Relaxed structures: Sr5Au4Ge

Films of Sr5Au4Ge were cut with (110) or (101) faces. Each has the bulk's composition, and bare surfaces. Indices refer to the conventional cell of the ordered crystal (P4/mmm). The in-plane lattice was held at the bulk's, and all atoms relaxed.

Sr5Au4Ge (P4/mmm), relaxed in PBEsol:
{"group": "P4/mmm", "cell": {"a": 3.74, "c": 19.055}, "sites": [["Au", "2h", 0.5, 0.5, 0.0977], ["Au", "2h", 0.5, 0.5, 0.2965], ["Ge", "1d", 0.5, 0.5, 0.5], ["Sr", "1a", 0, 0, 0], ["Sr", "2g", 0, 0, 0.1984], ["Sr", "2g", 0, 0, 0.3986]]}

The (110) surface of Sr5Au4Ge (P4/mmm), 10.6 Å film, relaxed in r2SCAN:
40
Lattice="19.2705 0 0 0 5.3684 0 0 0 20.9198" pbc="T T F"
Sr 0 2.684 6.291
Sr 3.834 2.684 6.31
Sr 15.437 2.684 6.31
Sr 7.772 2.684 6.426
Sr 11.498 2.684 6.426
Ge 9.635 0 6.548
Au 1.905 0 6.657
Au 5.699 0 6.725
Au 13.572 0 6.725
Au 17.365 0 6.657
Au 1.884 2.684 8.866
Au 5.659 2.684 8.912
Au 13.611 2.684 8.912
Au 17.387 2.684 8.866
Sr 0 0 9.156
Sr 3.791 0 9.168
Sr 7.687 0 9.158
Sr 11.584 0 9.158
Sr 15.48 0 9.168
Ge 9.635 2.684 9.173
Ge 9.635 0 11.747
Sr 0 2.684 11.764
Sr 3.791 2.684 11.751
Sr 7.687 2.684 11.762
Sr 11.584 2.684 11.762
Sr 15.48 2.684 11.751
Au 5.659 0 12.008
Au 13.611 0 12.008
Au 1.884 0 12.054
Au 17.387 0 12.054
Au 5.699 2.684 14.195
Au 13.572 2.684 14.195
Au 1.905 2.684 14.262
Au 17.365 2.684 14.262
Ge 9.635 2.684 14.372
Sr 7.772 0 14.494
Sr 11.498 0 14.494
Sr 0 0 14.629
Sr 3.834 0 14.61
Sr 15.437 0 14.61

The (110) surface of Sr5Au4Ge (P4/mmm), 10.6 Å film, relaxed in PBEsol:
40
Lattice="19.055 0 0 0 5.2886 0 0 0 20.9198" pbc="T T F"
Sr 0 2.644 6.316
Sr 3.789 2.644 6.334
Sr 15.266 2.644 6.334
Sr 7.653 2.644 6.462
Sr 11.402 2.644 6.462
Au 1.883 0 6.737
Ge 9.527 0 6.693
Au 17.172 0 6.737
Au 5.645 0 6.805
Au 13.41 0 6.805
Au 1.861 2.644 8.841
Au 17.194 2.644 8.841
Au 5.597 2.644 8.888
Au 13.458 2.644 8.888
Ge 9.527 2.644 9.132
Sr 0 0 9.189
Sr 3.746 0 9.203
Sr 7.571 0 9.215
Sr 11.484 0 9.215
Sr 15.309 0 9.203
Sr 0 2.644 11.731
Sr 3.746 2.644 11.717
Sr 7.571 2.644 11.705
Sr 11.484 2.644 11.705
Sr 15.309 2.644 11.717
Ge 9.527 0 11.787
Au 5.597 0 12.032
Au 13.458 0 12.032
Au 1.861 0 12.079
Au 17.194 0 12.079
Au 5.645 2.644 14.115
Au 13.41 2.644 14.115
Au 1.883 2.644 14.183
Ge 9.527 2.644 14.227
Au 17.172 2.644 14.183
Sr 7.653 0 14.458
Sr 11.402 0 14.458
Sr 0 0 14.604
Sr 3.789 0 14.586
Sr 15.266 0 14.586

The (101) surface of Sr5Au4Ge (P4/mmm), 11.0 Å film, relaxed in r2SCAN:
30
Lattice="19.6407 0 0 0 3.7961 0 0 0 23.2736" pbc="T T F"
Au 1.068 1.898 6.459
Sr 10.873 0 6.785
Au 5.177 1.898 7.397
Sr 14.784 0 7.494
Sr 18.699 0 7.891
Sr 2.863 0 8.207
Ge 9.457 1.898 8.671
Au 12.598 1.898 8.758
Sr 7.04 0 9.105
Au 16.558 1.898 9.417
Au 0.721 1.898 9.989
Au 4.373 1.898 10.327
Sr 10.842 0 10.745
Sr 14.447 0 11.167
Sr 18.201 0 11.637
Ge 8.381 1.898 11.637
Sr 2.316 0 12.106
Sr 5.92 0 12.528
Au 12.389 1.898 12.947
Au 16.041 1.898 13.285
Au 0.204 1.898 13.856
Sr 9.722 0 14.169
Au 4.165 1.898 14.516
Ge 7.306 1.898 14.603
Sr 13.9 0 15.067
Sr 17.704 0 15.383
Sr 1.978 0 15.78
Au 11.585 1.898 15.877
Sr 5.889 0 16.488
Au 15.695 1.898 16.814

The (101) surface of Sr5Au4Ge (P4/mmm), 11.0 Å film, relaxed in PBEsol:
30
Lattice="19.4185 0 0 0 3.7396 0 0 0 23.2736" pbc="T T F"
Au 0.973 1.87 6.531
Sr 10.704 0 6.829
Au 5.12 1.87 7.423
Sr 14.555 0 7.587
Sr 18.425 0 7.949
Sr 2.8 0 8.193
Ge 9.373 1.87 8.777
Au 12.361 1.87 8.8
Sr 6.945 0 9.108
Au 16.317 1.87 9.49
Au 0.707 1.87 9.957
Au 4.328 1.87 10.265
Sr 10.749 0 10.825
Sr 14.276 0 11.226
Sr 17.995 0 11.637
Ge 8.286 1.87 11.637
Sr 2.297 0 12.048
Sr 5.823 0 12.448
Au 12.244 1.87 13.009
Au 15.866 1.87 13.317
Au 0.255 1.87 13.783
Sr 9.627 0 14.166
Au 4.212 1.87 14.474
Ge 7.199 1.87 14.497
Sr 13.773 0 15.081
Sr 17.566 0 15.324
Sr 2.018 0 15.687
Au 11.453 1.87 15.85
Sr 5.869 0 16.445
Au 15.599 1.87 16.743
